Relaxed crystal structures

GaOs2O6 (P42/mnm), relaxed in PBEsol:
{"group": "P4_2/mnm", "cell": {"a": 4.483, "c": 9.356}, "sites": [["Ga", "2a", 0, 0, 0], ["Os", "4e", 0, 0, 0.3308], ["O", "4f", 0.3118, 0.3118, 0], ["O", "8j", 0.3032, 0.3032, 0.3302]]}

PdOs2O6 (P42/mnm), relaxed in PBEsol:
{"group": "P4_2/mnm", "cell": {"a": 4.529, "c": 9.449}, "sites": [["Pd", "2a", 0, 0, 0], ["Os", "4e", 0, 0, 0.3331], ["O", "4f", 0.3163, 0.3163, 0], ["O", "8j", 0.296, 0.296, 0.3223]]}

IrOsO4 (I41md), relaxed in PBEsol:
{"group": "I4_1md", "cell": {"a": 6.317, "c": 6.33}, "sites": [["Ir", "4a", 0, 0, 0], ["Os", "4a", 0, 0, 0.4995], ["O", "8b", 0, 0.1895, 0.2524], ["O", "8b", 0, 0.1929, 0.7472]]}

RuOs2O6 (P42/mnm), relaxed in PBEsol:
{"group": "P4_2/mnm", "cell": {"a": 4.466, "c": 9.441}, "sites": [["Ru", "2a", 0, 0, 0], ["Os", "4e", 0, 0, 0.3333], ["O", "4f", 0.3115, 0.3115, 0], ["O", "8j", 0.3056, 0.3056, 0.3314]]}
